Crystal record: FrYS2 (P63/mmc)

FrYS2 was derived from FrLuSe2 (P63/mmc; itself a constructed crystal) by replacing Se by S, then replacing Lu by Y.

Structure relaxed by r2SCAN in our DFT code. Also run on that structure: the hybrid HSE06 (VASP). Relaxed separately: PBEsol (our DFT code) and the machine-learned potential PET-MAD-S 1.6+D3(BJ).

Computing times, on virtual CPUs of a shared AMD EPYC server
Method | k-points | One run
r2SCAN (our DFT code) | 8×8×2 | 34 s on 1 CPU
PBEsol (our DFT code) | 8×8×2 | 22 s on 1 CPU
LAK (VASP) | 8×8×2 | not given
SCAN+rVV10 (VASP) | 8×8×2 | not given
HSE06 (VASP) | 5×5×1 | not given
HSEsol (VASP) | 5×5×1 | not given
HSE06+BSE (VASP) | 8×8×2 | not given
PET-MAD-S 1.6+D3(BJ) | n/a | under 1 s on 1 CPU
One run is the wall time to compute the 8-atom cell from scratch, at fixed geometry with those k-points, plus any analysis of its bands, orbitals and charges, which differs between methods. The time of a method with +BSE in its name includes its semilocal bands and screening, but not the run whose gap it borrows.

The formation energy's elemental references include the S8 molecule.

data_FrYS2
_symmetry_space_group_name_H-M 'P63/mmc'
_symmetry_Int_Tables_number 194
_cell_length_a 4.105
_cell_length_b 4.105
_cell_length_c 16.398
_cell_angle_alpha 90
_cell_angle_beta 90
_cell_angle_gamma 120
loop_
_atom_site_label
_atom_site_fract_x
_atom_site_fract_y
_atom_site_fract_z
S1 0.6667 0.3333 0.0889
Y1 0 0 0
Fr1 0.3333 0.6667 0.25

Fr has 6 S at 3.55 Å; Y has 6 S at 2.78 Å.

Property | r2SCAN | HSE06 | PBEsol | PET-MAD-S 1.6+D3(BJ)
Band gap (eV) | 2.53 | 3.08 | 1.91 | n/a
Formation energy (eV/atom) | −2.124 | n/a | −1.862 | −2.166
Volume per atom (Å³) | 29.91 | n/a | 28.61 | 29.67
Mean static permittivity | 11.8 | n/a | 13.0 | n/a
Bulk modulus (GPa) | n/a | n/a | 46 | 43
Harmonic-mean electron mass (m_e) | 0.490 | n/a | 0.463 | n/a
Harmonic-mean hole mass (m_e) | 0.75 | n/a | 0.57 | n/a
Long-wavelength refractive index | 2.17 | n/a | 2.34 | n/a
Shear modulus (GPa) | n/a | n/a | 27 | 25

In r2SCAN the gap is indirect; the valence edge is mainly S p; the conduction edge is mainly Y d. Excitons were added by the Bethe-Salpeter equation (HSE06+BSE, in VASP), on r2SCAN bands moved rigidly to the gap of HSE06. The equation's k-mesh and limited bands can put its refractive index 5% off, or 10% near the absorption edge. HSE06's gap is often 1 to 3 eV too narrow in a wide-gap crystal, and about 1 eV in a thin film, which puts the excitons too low by as much, and an index up to 15% too high. In HSE06+BSE, the mean refractive index at 589 nm is 2.43.

At 0 K, r2SCAN finds no imaginary vibration at the zone centre.